Relaxed structures from a DFT study of Co on Hf's site in HfZrO4 (Pc)

They can include metastable forms and reference structures, such as a clean host or a free molecule. Learned potentials proposed many of the starting structures, and made any amorphous part.

A periodic cell (CoHf23O96Zr24, charge -3, net moment 2 μB), relaxed in DD-r2SCAN (20.5% exact exchange):
144
Lattice="-5.2573 -10.0683 5.0593 -5.2122 5.0342 -10.1186 5.2723 -5.0342 -10.1186" pbc="T T T"
Zr -0.117 -1.242 -17.633
O -1.49 -5.001 -16.557
O -1.362 0.25 -16.435
O -0.709 -2.12 -15.921
Hf -2.394 -6.172 -15.172
Hf -2.367 -1.191 -15.188
Co 0.428 -3.465 -14.79
O -3.837 -5.241 -13.926
O -1.263 -4.834 -13.915
O -3.81 -0.186 -13.936
O -1.188 0.205 -13.93
O -1.884 -7.207 -13.362
O -4.521 -2.885 -13.364
O -4.524 -7.904 -13.348
O -1.937 -2.11 -13.302
O 0.655 -2.982 -12.815
Zr -0.122 -6.123 -12.719
Zr -2.719 -3.877 -12.688
Zr -2.745 1.164 -12.673
Zr -2.735 -8.881 -12.637
Zr -5.353 -6.201 -12.634
Zr 2.474 -3.887 -12.627
Zr -0.143 -1.196 -12.61
O -3.998 -10.217 -11.369
O -1.378 -9.885 -11.372
O -3.966 -5.21 -11.377
O 3.894 -4.85 -11.375
O -1.343 -4.823 -11.377
O -3.982 -0.192 -11.41
O -1.367 0.198 -11.379
O 1.277 -5.279 -11.344
O -3.3 2.181 -10.863
O -3.306 -7.874 -10.807
O -5.904 -7.183 -10.791
O -0.685 -7.206 -10.823
O -3.287 -2.86 -10.794
O -5.915 -2.176 -10.846
O -0.67 -2.112 -10.687
O 2.032 -2.935 -10.632
Hf -2.451 -11.262 -10.121
Hf -5.053 -8.898 -10.116
Hf 0.192 -8.887 -10.119
Hf -2.398 -6.192 -10.122
Hf 2.829 -6.207 -10.113
Hf -5.024 -3.841 -10.1
Hf 0.223 -3.848 -10.146
Hf -2.431 -1.162 -10.102
Hf -5.039 1.164 -10.148
O -3.798 -5.223 -8.852
O 1.428 -5.234 -8.852
O -6.413 -4.854 -8.854
O -1.178 -4.833 -8.868
O -3.836 -0.168 -8.908
O -6.428 0.201 -8.9
O -1.191 0.187 -8.854
O -3.827 -10.277 -8.84
O -1.193 -9.869 -8.847
O 4.062 -4.858 -8.85
O -7.146 -2.194 -8.355
O -4.522 2.184 -8.384
O -1.954 -12.23 -8.291
O -4.539 -7.921 -8.285
O 0.684 -7.912 -8.302
O -7.154 -7.192 -8.302
O -1.925 -7.187 -8.296
O 3.314 -7.201 -8.309
O -4.54 -2.874 -8.275
O 0.686 -2.892 -8.255
O -1.941 -2.136 -8.259
Zr -0.156 -11.249 -7.585
Zr -2.765 -8.9 -7.584
Zr 2.486 -8.907 -7.576
Zr -5.38 -6.214 -7.583
Zr -0.134 -6.203 -7.6
Zr 2.481 -3.86 -7.603
Zr -7.992 -3.839 -7.571
Zr -2.769 -3.838 -7.57
Zr -0.148 -1.176 -7.579
Zr -5.373 -1.119 -7.528
Zr -2.812 1.163 -7.55
O -3.847 -0.35 -6.415
O -3.995 -10.274 -6.293
O 1.171 -10.242 -6.317
O -1.406 -9.882 -6.309
O -9.249 -5.23 -6.311
O -4.006 -5.237 -6.312
O 1.245 -5.225 -6.327
O -6.629 -4.862 -6.309
O -1.377 -4.85 -6.33
O -1.327 0.233 -6.31
O -3.284 2.255 -5.894
O -3.322 -7.897 -5.756
O -5.931 -7.221 -5.765
O -0.708 -7.208 -5.77
O -8.565 -2.852 -5.77
O 1.93 -2.853 -5.752
O -0.7 -2.166 -5.761
O -0.689 -12.241 -5.745
O 1.906 -7.902 -5.749
O -3.283 -2.919 -5.697
O -5.933 -2.207 -5.749
Hf 0.167 -8.897 -5.062
Hf -2.439 -6.198 -5.066
Hf 0.188 -3.858 -5.075
Hf -2.466 -1.128 -5.071
Hf 0.193 -13.946 -5.044
Hf -2.43 -11.249 -5.03
Hf -5.064 -8.91 -5.047
Hf -7.678 -6.221 -5.042
Hf -5.05 -3.862 -5.036
O -3.824 -10.26 -3.784
O -1.213 -9.875 -3.791
O -9.029 -5.196 -3.799
O -3.818 -5.24 -3.788
O -6.427 -4.855 -3.789
O -1.204 -4.846 -3.821
O -3.798 -0.229 -3.754
O -1.188 0.18 -3.808
O -7.139 -7.21 -3.263
O -1.924 -7.199 -3.259
O 0.698 -2.872 -3.261
O -1.923 -12.199 -3.183
O -4.54 -7.917 -3.237
O -4.557 -2.877 -3.221
O -1.917 -2.166 -3.223
Zr -0.147 -6.21 -2.553
Zr -2.77 -8.891 -2.521
Zr -5.402 -6.223 -2.514
Zr -2.786 -3.838 -2.529
Zr -0.156 -1.177 -2.533
O -3.996 -10.263 -1.253
O -4.022 -5.219 -1.254
O -1.393 -4.855 -1.289
O -1.382 -9.864 -1.249
O -3.329 -7.885 -0.716
O -5.925 -7.186 -0.666
O -3.319 -2.884 -0.676
O -0.719 -2.183 -0.726
Hf -2.44 -11.233 0.003
Hf -5.067 -8.899 0.001
Hf -2.439 -6.196 0.001
O -3.82 -10.244 1.263
O -3.84 -5.238 1.264
O -4.577 -7.914 1.831

A periodic cell (CoHf23O96Zr24, charge -1, net moment 4 μB), relaxed in r2SCAN:
144
Lattice="-5.2808 -10.1022 5.078 -5.2348 5.0511 -10.1561 5.2962 -5.0511 -10.1561" pbc="T T T"
Zr -0.087 -1.205 -17.76
O -1.506 -5.009 -16.616
O -1.359 0.119 -16.471
O -0.639 -2.311 -15.874
Hf -2.414 -6.202 -15.243
Hf -2.412 -1.212 -15.204
Co 0.339 -3.696 -15.127
O -3.812 -5.245 -13.971
O -1.165 -4.821 -14.041
O -3.797 -0.193 -13.975
O -1.162 0.19 -13.96
O -4.532 -7.934 -13.411
O -1.899 -7.199 -13.404
O -4.531 -2.881 -13.424
O -1.921 -2.135 -13.367
O 0.74 -2.874 -13.322
Zr -0.119 -6.163 -12.761
Zr -2.743 -8.902 -12.688
Zr -5.38 -6.232 -12.689
Zr -2.73 -3.88 -12.727
Zr 2.514 -3.866 -12.689
Zr -0.117 -1.183 -12.671
Zr -2.749 1.177 -12.696
O -4.015 -10.297 -11.4
O -1.381 -9.909 -11.409
O -3.997 -5.239 -11.416
O 1.265 -5.25 -11.408
O 3.894 -4.863 -11.4
O -1.359 -4.847 -11.439
O -4.007 -0.195 -11.418
O -1.381 0.197 -11.4
O -3.321 -7.913 -10.856
O -5.958 -7.264 -10.872
O -0.687 -7.229 -10.876
O -3.308 -2.866 -10.855
O -5.953 -2.198 -10.893
O -3.317 2.191 -10.875
O 1.955 -2.868 -10.835
O -0.677 -2.174 -10.824
Hf 0.197 -8.908 -10.161
Hf -2.414 -6.219 -10.17
Hf 0.217 -3.875 -10.156
Hf -5.058 1.167 -10.168
Hf -2.426 -11.272 -10.143
Hf -5.06 -8.936 -10.144
Hf 2.843 -6.228 -10.146
Hf -5.049 -3.863 -10.146
Hf -2.431 -1.175 -10.145
O -3.811 -10.288 -8.878
O -1.178 -9.899 -8.882
O -3.809 -5.243 -8.889
O 1.461 -5.237 -8.884
O -6.435 -4.877 -8.89
O -1.179 -4.858 -8.904
O 4.099 -4.869 -8.871
O -3.817 -0.185 -8.884
O -6.441 0.195 -8.925
O -1.181 0.189 -8.875
O -7.176 -2.195 -8.383
O -4.547 2.177 -8.363
O -1.917 -12.259 -8.328
O -4.56 -7.937 -8.332
O 0.698 -7.926 -8.345
O -7.185 -7.223 -8.335
O -1.929 -7.21 -8.341
O 3.354 -7.216 -8.311
O -4.558 -2.877 -8.331
O 0.717 -2.894 -8.316
O -1.922 -2.161 -8.322
Zr -0.138 -11.283 -7.614
Zr -2.768 -8.911 -7.608
Zr 2.493 -8.937 -7.62
Zr -5.398 -6.232 -7.608
Zr -0.135 -6.227 -7.621
Zr -8.023 -3.856 -7.609
Zr -2.782 -3.858 -7.616
Zr 2.507 -3.881 -7.597
Zr -0.138 -1.186 -7.605
Zr -5.406 -1.138 -7.567
Zr -2.801 1.178 -7.575
O -4.029 -10.286 -6.319
O 1.175 -10.271 -6.33
O -1.418 -9.914 -6.326
O -9.293 -5.246 -6.326
O -4.027 -5.235 -6.332
O 1.236 -5.243 -6.333
O -6.663 -4.875 -6.331
O -1.395 -4.858 -6.345
O -4.035 -0.169 -6.311
O -1.386 0.195 -6.326
O -0.709 -12.295 -5.777
O -3.344 -7.903 -5.784
O 1.93 -7.92 -5.779
O -5.968 -7.241 -5.773
O -0.711 -7.239 -5.799
O -8.611 -2.856 -5.796
O -3.333 -2.857 -5.781
O 1.939 -2.87 -5.775
O -5.978 -2.219 -5.781
O -0.706 -2.182 -5.777
O -3.309 2.2 -5.765
Hf 0.192 -13.98 -5.075
Hf -2.446 -11.28 -5.066
Hf -5.085 -8.93 -5.063
Hf 0.169 -8.924 -5.076
Hf -7.712 -6.233 -5.066
Hf -2.448 -6.216 -5.083
Hf -5.077 -3.87 -5.069
Hf 0.183 -3.871 -5.084
Hf -2.479 -1.14 -5.079
O -3.828 -10.291 -3.799
O -1.199 -9.915 -3.803
O -9.091 -5.239 -3.798
O -3.827 -5.239 -3.806
O -6.462 -4.855 -3.804
O -1.198 -4.859 -3.823
O -3.821 -0.156 -3.8
O -1.192 0.195 -3.806
O -4.567 -7.934 -3.251
O -1.932 -7.223 -3.275
O -4.565 -2.863 -3.262
O 0.693 -2.889 -3.257
O -1.944 -2.153 -3.25
O -1.934 -12.275 -3.245
O -7.204 -7.218 -3.242
Zr -2.781 -8.917 -2.528
Zr -5.42 -6.234 -2.529
Zr -0.15 -6.235 -2.547
Zr -2.789 -3.854 -2.536
Zr -0.151 -1.182 -2.535
O -1.402 -9.921 -1.252
O -4.045 -5.228 -1.259
O -1.404 -4.865 -1.278
O -4.034 -10.295 -1.248
O -3.353 -7.909 -0.716
O -5.973 -7.232 -0.694
O -3.338 -2.869 -0.688
O -0.719 -2.194 -0.709
Hf -2.454 -11.276 0.007
Hf -5.09 -8.927 0.006
Hf -2.451 -6.222 -0.002
O -3.837 -10.29 1.273
O -3.847 -5.252 1.265
O -4.586 -7.938 1.823

A periodic cell (CoHf23O96Zr24, charge -2, net moment 3 μB), relaxed in r2SCAN:
144
Lattice="-5.2808 -10.1022 5.078 -5.2348 5.0511 -10.1561 5.2962 -5.0511 -10.1561" pbc="T T T"
Zr -0.11 -1.245 -17.698
O -1.454 -4.966 -16.571
O -1.368 0.213 -16.476
O -0.7 -2.186 -15.956
Hf -2.407 -6.206 -15.235
Hf -2.377 -1.209 -15.235
Co 0.257 -3.828 -15.138
O -3.823 -5.252 -13.971
O -1.208 -4.849 -13.989
O -3.805 -0.19 -13.975
O -1.164 0.194 -13.964
O -4.542 -7.93 -13.406
O -1.901 -7.219 -13.411
O -4.536 -2.89 -13.416
O -1.921 -2.142 -13.382
O 0.751 -2.876 -13.3
Zr -2.749 -8.914 -12.689
Zr -5.379 -6.227 -12.688
Zr -0.121 -6.18 -12.746
Zr -2.731 -3.884 -12.725
Zr 2.483 -3.878 -12.705
Zr -0.115 -1.201 -12.687
Zr -2.749 1.17 -12.707
O -4.019 -10.255 -11.41
O -1.384 -9.918 -11.41
O -3.997 -5.231 -11.414
O 1.255 -5.248 -11.397
O 3.891 -4.861 -11.408
O -1.363 -4.85 -11.42
O -4.004 -0.195 -11.426
O -1.381 0.199 -11.404
O -3.323 -7.897 -10.854
O -5.946 -7.228 -10.853
O -0.689 -7.236 -10.862
O -5.946 -2.191 -10.88
O -3.318 2.193 -10.89
O -3.307 -2.862 -10.848
O 1.965 -2.881 -10.812
O -0.678 -2.174 -10.826
Hf -2.448 -11.294 -10.159
Hf -5.066 -8.924 -10.152
Hf 0.198 -8.917 -10.156
Hf -2.416 -6.219 -10.161
Hf 2.845 -6.224 -10.151
Hf 0.211 -3.874 -10.154
Hf -5.057 1.17 -10.175
Hf -5.047 -3.859 -10.144
Hf -2.429 -1.168 -10.146
O -3.815 -10.289 -8.887
O -1.178 -9.9 -8.879
O -3.81 -5.239 -8.885
O 1.452 -5.243 -8.885
O -6.438 -4.867 -8.887
O -1.179 -4.857 -8.891
O 4.092 -4.878 -8.871
O -3.824 -0.18 -8.903
O -6.44 0.195 -8.915
O -1.177 0.181 -8.883
O -7.179 -2.186 -8.365
O -4.547 2.184 -8.398
O -1.917 -12.272 -8.342
O -4.557 -7.937 -8.325
O 0.696 -7.934 -8.337
O -7.185 -7.22 -8.339
O -1.931 -7.21 -8.331
O 3.334 -7.227 -8.343
O -4.557 -2.878 -8.319
O 0.708 -2.89 -8.317
O -1.928 -2.161 -8.32
Zr -0.143 -11.288 -7.616
Zr -2.769 -8.922 -7.614
Zr 2.505 -8.933 -7.605
Zr -5.403 -6.233 -7.61
Zr -0.132 -6.232 -7.618
Zr -8.028 -3.854 -7.604
Zr -2.778 -3.858 -7.606
Zr 2.504 -3.878 -7.613
Zr -0.139 -1.181 -7.606
Zr -5.391 -1.133 -7.568
Zr -2.815 1.189 -7.567
O -4.025 -10.295 -6.327
O 1.195 -10.283 -6.332
O -1.41 -9.917 -6.329
O -9.299 -5.246 -6.331
O -4.027 -5.246 -6.331
O 1.241 -5.24 -6.34
O -6.664 -4.875 -6.33
O -1.392 -4.864 -6.341
O -3.967 -0.237 -6.345
O -1.366 0.21 -6.329
O -3.335 2.25 -5.855
O -0.703 -12.294 -5.773
O -3.337 -7.914 -5.779
O 1.911 -7.922 -5.778
O -5.963 -7.244 -5.783
O -0.711 -7.241 -5.791
O -8.608 -2.86 -5.791
O -3.321 -2.887 -5.756
O 1.933 -2.856 -5.78
O -5.97 -2.215 -5.776
O -0.707 -2.185 -5.785
Hf 0.188 -13.993 -5.064
Hf -2.444 -11.286 -5.068
Hf -5.086 -8.936 -5.071
Hf 0.176 -8.93 -5.079
Hf -7.715 -6.235 -5.065
Hf -2.447 -6.222 -5.082
Hf -5.076 -3.876 -5.064
Hf 0.19 -3.873 -5.084
Hf -2.476 -1.142 -5.086
O -3.828 -10.295 -3.804
O -1.204 -9.912 -3.805
O -3.825 -5.252 -3.804
O -9.071 -5.224 -3.809
O -6.453 -4.866 -3.805
O -1.197 -4.862 -3.823
O -3.822 -0.235 -3.769
O -1.2 0.191 -3.815
O -4.564 -7.94 -3.253
O -7.187 -7.227 -3.265
O -1.932 -7.222 -3.268
O 0.698 -2.883 -3.267
O -1.933 -2.171 -3.252
O -1.935 -12.264 -3.238
O -4.578 -2.893 -3.244
Zr -0.144 -6.233 -2.553
Zr -2.78 -8.919 -2.535
Zr -5.419 -6.239 -2.53
Zr -2.79 -3.857 -2.537
Zr -0.158 -1.181 -2.54
O -4.029 -10.292 -1.253
O -1.4 -9.906 -1.252
O -4.043 -5.236 -1.253
O -1.404 -4.869 -1.276
O -3.347 -7.909 -0.714
O -5.966 -7.23 -0.694
O -3.345 -2.867 -0.695
O -0.725 -2.197 -0.726
Hf -2.454 -11.27 0.004
Hf -5.09 -8.927 0.002
Hf -2.449 -6.222 0.003
O -3.839 -10.286 1.27
O -3.842 -5.248 1.27
O -4.586 -7.937 1.822

A periodic cell (CoHf23O96Zr24, charge -3, net moment 2 μB), relaxed in r2SCAN:
144
Lattice="-5.2808 -10.1022 5.078 -5.2348 5.0511 -10.1561 5.2962 -5.0511 -10.1561" pbc="T T T"
Zr -0.114 -1.247 -17.705
O -1.496 -5.018 -16.617
O -1.37 0.244 -16.493
O -0.702 -2.143 -15.974
Hf -2.404 -6.192 -15.231
Hf -2.373 -1.197 -15.246
Co 0.449 -3.406 -14.824
O -3.849 -5.262 -13.977
O -1.261 -4.836 -13.976
O -3.822 -0.191 -13.991
O -1.189 0.21 -13.984
O -4.546 -7.934 -13.397
O -1.894 -7.224 -13.41
O -4.545 -2.897 -13.414
O -1.95 -2.115 -13.353
O 0.651 -3.006 -12.869
Zr -0.121 -6.136 -12.775
Zr -2.744 -8.91 -12.684
Zr -5.376 -6.223 -12.683
Zr -2.732 -3.89 -12.739
Zr 2.492 -3.899 -12.674
Zr -0.14 -1.198 -12.662
Zr -2.755 1.167 -12.724
O -4.001 -0.195 -11.451
O -4.019 -10.257 -11.405
O -1.39 -9.92 -11.408
O 1.283 -5.301 -11.388
O -3.986 -5.228 -11.415
O 3.912 -4.867 -11.412
O -1.35 -4.84 -11.42
O -1.373 0.198 -11.42
O -0.688 -7.234 -10.862
O -5.941 -2.187 -10.884
O -3.313 2.189 -10.9
O -3.321 -7.898 -10.846
O -5.931 -7.213 -10.831
O -3.302 -2.868 -10.83
O 2.035 -2.939 -10.675
O -0.673 -2.128 -10.729
Hf -2.467 -11.305 -10.155
Hf -5.072 -8.928 -10.154
Hf 0.192 -8.916 -10.159
Hf -2.406 -6.213 -10.164
Hf 2.844 -6.23 -10.153
Hf 0.226 -3.864 -10.186
Hf -5.059 1.165 -10.191
Hf -5.044 -3.853 -10.139
Hf -2.437 -1.168 -10.145
O -3.836 -10.305 -8.869
O -1.192 -9.902 -8.879
O 1.439 -5.255 -8.887
O -3.81 -5.243 -8.884
O -6.436 -4.869 -8.886
O 4.086 -4.873 -8.882
O -1.178 -4.847 -8.902
O -3.848 -0.173 -8.944
O -6.451 0.204 -8.933
O -1.191 0.189 -8.888
O -7.182 -2.201 -8.388
O -4.546 2.185 -8.414
O -1.967 -12.265 -8.317
O -4.562 -7.947 -8.316
O 0.684 -7.942 -8.332
O -7.19 -7.214 -8.332
O -1.936 -7.209 -8.329
O 3.326 -7.221 -8.337
O -4.565 -2.886 -8.306
O 0.688 -2.905 -8.287
O -1.951 -2.142 -8.292
Zr -0.154 -11.287 -7.616
Zr -2.774 -8.928 -7.613
Zr 2.498 -8.938 -7.608
Zr -5.403 -6.234 -7.613
Zr -0.134 -6.224 -7.631
Zr -8.026 -3.853 -7.601
Zr -2.78 -3.851 -7.601
Zr 2.494 -3.876 -7.633
Zr -0.147 -1.181 -7.61
Zr -5.395 -1.122 -7.558
Zr -2.824 1.162 -7.584
O -1.385 -4.867 -6.352
O -3.865 -0.356 -6.439
O -4.013 -10.31 -6.312
O 1.175 -10.277 -6.336
O -1.412 -9.914 -6.328
O -4.026 -5.255 -6.331
O -9.292 -5.25 -6.33
O 1.249 -5.244 -6.348
O -6.661 -4.877 -6.328
O -1.335 0.233 -6.331
O -3.309 2.248 -5.906
O -0.693 -12.287 -5.764
O -3.336 -7.92 -5.774
O 1.917 -7.927 -5.768
O -5.958 -7.248 -5.782
O -0.711 -7.234 -5.789
O -8.603 -2.859 -5.789
O 1.939 -2.861 -5.771
O -5.96 -2.215 -5.766
O -0.703 -2.177 -5.781
O -3.296 -2.926 -5.716
Hf 0.197 -13.994 -5.065
Hf -2.438 -11.286 -5.051
Hf -5.084 -8.941 -5.069
Hf 0.169 -8.926 -5.084
Hf -7.711 -6.243 -5.062
Hf -2.45 -6.217 -5.086
Hf -5.07 -3.874 -5.056
Hf 0.191 -3.872 -5.098
Hf -2.476 -1.129 -5.094
O -3.836 -10.298 -3.797
O -1.214 -9.906 -3.804
O -3.831 -5.258 -3.8
O -9.066 -5.218 -3.81
O -6.451 -4.866 -3.8
O -1.206 -4.857 -3.836
O -3.818 -0.211 -3.783
O -1.189 0.183 -3.822
O -7.178 -7.232 -3.271
O -1.937 -7.22 -3.271
O 0.696 -2.885 -3.274
O -1.935 -12.24 -3.197
O -4.566 -7.946 -3.248
O -4.579 -2.881 -3.236
O -1.934 -2.165 -3.232
Zr -0.148 -6.231 -2.567
Zr -2.781 -8.92 -2.532
Zr -5.428 -6.244 -2.523
Zr -2.799 -3.849 -2.54
Zr -0.155 -1.182 -2.544
O -4.016 -10.3 -1.254
O -4.046 -5.237 -1.254
O -1.402 -4.872 -1.292
O -1.392 -9.898 -1.25
O -3.347 -7.908 -0.718
O -5.959 -7.217 -0.665
O -3.334 -2.893 -0.673
O -0.722 -2.195 -0.726
Hf -2.45 -11.271 0.001
Hf -5.088 -8.931 -0.002
Hf -2.449 -6.217 -0.002
O -3.832 -10.282 1.269
O -3.852 -5.259 1.27
O -4.602 -7.944 1.837
